Relaxed structures: P-6m2 WN(10-10) on P21/c Ag2SiS3(001)

5 cells of WN(10-10) on 1 of Ag2SiS3(001), with [2-423] along [100]; the film is strained by +3.6% and +2.3% in the plane and −1.9% along its normal. The learned potential PET-MAD placed the film on the substrate, for up to three pairs of terminations. DFT then relaxed up to 6 Å on each side of the interface, with the rest of the substrate held and the rest of the film rigid, and the same atoms of each slab alone.

The interface (16 Ag, 25 N, 24 S, 8 Si and 25 W atoms), relaxed in r2SCAN+rVV10:
98
Lattice="6.5875 0 0 0 6.6115 0 0 0 48" pbc="T T F"
Ag 4.303 3.221 6.894
S 2.569 4.848 7.029
S 6.163 1.689 7.055
Ag 0.416 3.919 7.896
S 3.099 1.187 8.686
Si 3.235 5.642 8.848
Si 5.276 1.073 8.853
S 5.388 5.536 9.122
Ag 1.721 2.577 10.27
S 5.896 2.011 10.624
S 2.267 4.996 10.604
Ag 0.806 0.223 11.793
Ag 4.195 3.529 11.762
S 2.739 1.676 12.889
S 5.68 5.317 12.941
Ag 3.27 5.88 13.421
S 6.185 2.176 14.381
Si 1.756 2.28 14.64
Si 6.295 4.332 14.678
S 1.866 4.436 14.937
Ag 4.781 0.731 15.898
S 2.371 1.294 16.378
S 5.312 4.935 16.43
Ag 0.658 6.388 17.526
Ag 3.855 3.083 17.557
S 5.789 1.629 18.653
S 2.142 4.6 18.705
Ag 6.32 4.037 19.185
S 2.647 1.13 20.145
Si 4.806 1.026 20.405
Si 2.757 5.585 20.442
S 4.916 5.482 20.702
Ag 1.243 2.574 21.662
S 5.421 2.011 22.142
S 1.774 4.982 22.194
Ag 0.318 0.223 23.321
Ag 3.708 3.529 23.29
S 2.24 1.672 24.44
S 5.208 5.316 24.453
Ag 2.778 5.858 24.92
S 5.684 2.211 25.941
Si 1.252 2.262 26.205
Si 5.827 4.374 26.221
S 1.404 4.426 26.488
Ag 4.205 0.661 27.261
S 1.904 1.308 27.943
S 4.84 4.959 27.972
Ag 0.119 6.415 28.747
N 6.073 1.234 30.872
N 2.133 2.549 30.91
N 4.768 3.839 30.913
N 0.823 5.165 30.868
N 3.447 6.505 30.884
W 1.505 0.564 31.56
W 4.118 1.89 31.568
W 0.153 3.197 31.574
W 2.782 4.506 31.566
W 5.402 5.839 31.558
N 4.77 0.55 33.198
N 0.822 1.851 33.205
N 3.446 3.199 33.221
N 6.073 4.546 33.202
N 2.128 5.84 33.197
W 2.788 1.208 33.943
W 5.43 2.539 33.942
W 1.466 3.851 33.941
W 4.107 5.181 33.943
W 0.155 6.501 33.936
N 6.083 1.217 35.586
N 2.131 2.539 35.586
N 4.766 3.862 35.586
N 0.813 5.184 35.586
N 3.448 6.506 35.586
W 1.472 0.556 36.382
W 4.106 1.879 36.382
W 0.154 3.201 36.382
W 2.789 4.523 36.382
W 5.424 5.846 36.382
N 4.765 0.551 37.988
N 0.813 1.873 37.988
N 3.448 3.195 37.988
N 6.083 4.518 37.988
N 2.13 5.84 37.988
W 2.786 1.213 38.826
W 5.421 2.535 38.826
W 1.469 3.858 38.826
W 4.104 5.18 38.826
W 0.151 6.502 38.826
N 6.086 1.21 40.457
N 2.133 2.533 40.457
N 4.768 3.855 40.457
N 0.816 5.177 40.457
N 3.451 6.5 40.457
W 1.473 0.552 41.102
W 4.108 1.874 41.102
W 0.155 3.197 41.102
W 2.79 4.519 41.102
W 5.425 5.841 41.102

The strained slab of P-6m2 WN(10-10) alone (25 N and 25 W atoms), relaxed in r2SCAN+rVV10:
50
Lattice="6.5875 0 0 0 6.6115 0 0 0 24" pbc="T T F"
N 1.535 0.533 6.883
N 4.17 1.856 6.883
N 0.217 3.179 6.883
N 2.852 4.501 6.883
N 5.487 5.823 6.884
W 6.139 1.194 7.561
W 2.188 2.517 7.561
W 4.824 3.839 7.561
W 0.87 5.161 7.561
W 3.504 6.483 7.562
N 2.85 1.197 9.2
N 5.486 2.519 9.2
N 1.534 3.84 9.2
N 4.169 5.162 9.2
N 0.215 6.487 9.2
W 4.828 0.535 9.939
W 0.876 1.858 9.939
W 3.51 3.18 9.939
W 6.146 4.503 9.939
W 2.193 5.825 9.938
N 1.532 0.54 11.581
N 4.167 1.862 11.581
N 0.214 3.184 11.581
N 2.849 4.507 11.581
N 5.484 5.829 11.581
W 6.142 1.201 12.376
W 2.19 2.524 12.376
W 4.825 3.846 12.376
W 0.873 5.168 12.376
W 3.507 6.49 12.376
N 2.849 1.196 13.983
N 5.484 2.518 13.983
N 1.531 3.84 13.983
N 4.166 5.163 13.983
N 0.214 6.485 13.983
W 4.822 0.536 14.82
W 0.87 1.858 14.82
W 3.504 3.18 14.82
W 6.139 4.503 14.82
W 2.187 5.825 14.82
N 1.534 0.533 16.452
N 4.169 1.855 16.452
N 0.216 3.178 16.452
N 2.851 4.5 16.452
N 5.486 5.822 16.452
W 6.144 1.197 17.097
W 2.191 2.519 17.097
W 4.826 3.842 17.097
W 0.874 5.164 17.097
W 3.509 6.486 17.097

The interface (16 Ag, 25 N, 24 S, 8 Si and 25 W atoms), relaxed in r2SCAN+rVV10:
98
Lattice="6.5875 0 0 0 6.6115 0 0 0 48" pbc="T T F"
Ag 1.052 6.537 6.899
S 6.018 1.668 6.975
S 2.569 4.672 7.119
Ag 0.326 3.821 7.906
S 3.085 1.165 8.681
Si 5.247 1.034 8.815
Si 3.2 5.605 8.886
S 5.347 5.491 9.128
Ag 1.731 2.574 10.271
S 5.893 2.005 10.565
S 2.252 4.991 10.659
Ag 0.806 0.223 11.788
Ag 4.195 3.529 11.758
S 2.739 1.676 12.885
S 5.68 5.317 12.937
Ag 3.27 5.88 13.417
S 6.185 2.176 14.377
Si 1.756 2.28 14.636
Si 6.295 4.332 14.674
S 1.866 4.436 14.933
Ag 4.781 0.731 15.894
S 2.371 1.294 16.374
S 5.312 4.935 16.425
Ag 0.658 6.388 17.522
Ag 3.855 3.083 17.553
S 5.789 1.629 18.649
S 2.142 4.6 18.701
Ag 6.32 4.037 19.181
S 2.647 1.13 20.141
Si 4.806 1.026 20.401
Si 2.757 5.585 20.438
S 4.916 5.482 20.698
Ag 1.243 2.574 21.658
S 5.421 2.011 22.138
S 1.774 4.982 22.19
Ag 0.318 0.223 23.317
Ag 3.708 3.529 23.286
S 2.249 1.694 24.424
S 5.186 5.312 24.459
Ag 2.78 5.892 24.912
S 5.712 2.181 25.952
Si 1.288 2.325 26.185
Si 5.78 4.341 26.22
S 1.367 4.488 26.45
Ag 4.192 0.661 27.342
S 1.875 1.376 27.958
S 4.911 4.981 28
Ag 3.193 3.338 28.719
N 1.561 0.499 30.908
N 4.214 1.806 30.876
N 0.235 3.172 30.885
N 2.867 4.489 30.864
N 5.509 5.823 30.915
W 6.159 1.164 31.565
W 2.195 2.493 31.55
W 4.894 3.825 31.559
W 0.907 5.157 31.566
W 3.538 6.473 31.574
N 2.857 1.212 33.2
N 5.509 2.491 33.199
N 1.564 3.818 33.192
N 4.196 5.12 33.199
N 0.234 6.477 33.217
W 4.838 0.507 33.941
W 0.898 1.842 33.945
W 3.534 3.16 33.934
W 6.165 4.479 33.936
W 2.218 5.809 33.937
N 1.555 0.521 35.583
N 4.19 1.843 35.583
N 0.238 3.166 35.583
N 2.873 4.488 35.583
N 5.508 5.81 35.583
W 6.166 1.183 36.378
W 2.214 2.505 36.378
W 4.849 3.827 36.378
W 0.896 5.149 36.378
W 3.531 6.472 36.378
N 2.872 1.177 37.985
N 5.507 2.499 37.985
N 1.555 3.822 37.985
N 4.19 5.144 37.985
N 0.237 6.466 37.985
W 4.846 0.517 38.822
W 0.893 1.839 38.822
W 3.528 3.162 38.822
W 6.163 4.484 38.822
W 2.211 5.806 38.822
N 1.558 0.514 40.454
N 4.193 1.837 40.454
N 0.24 3.159 40.454
N 2.875 4.481 40.454
N 5.51 5.804 40.454
W 6.168 1.178 41.099
W 2.215 2.501 41.099
W 4.85 3.823 41.099
W 0.898 5.145 41.099
W 3.533 6.468 41.099
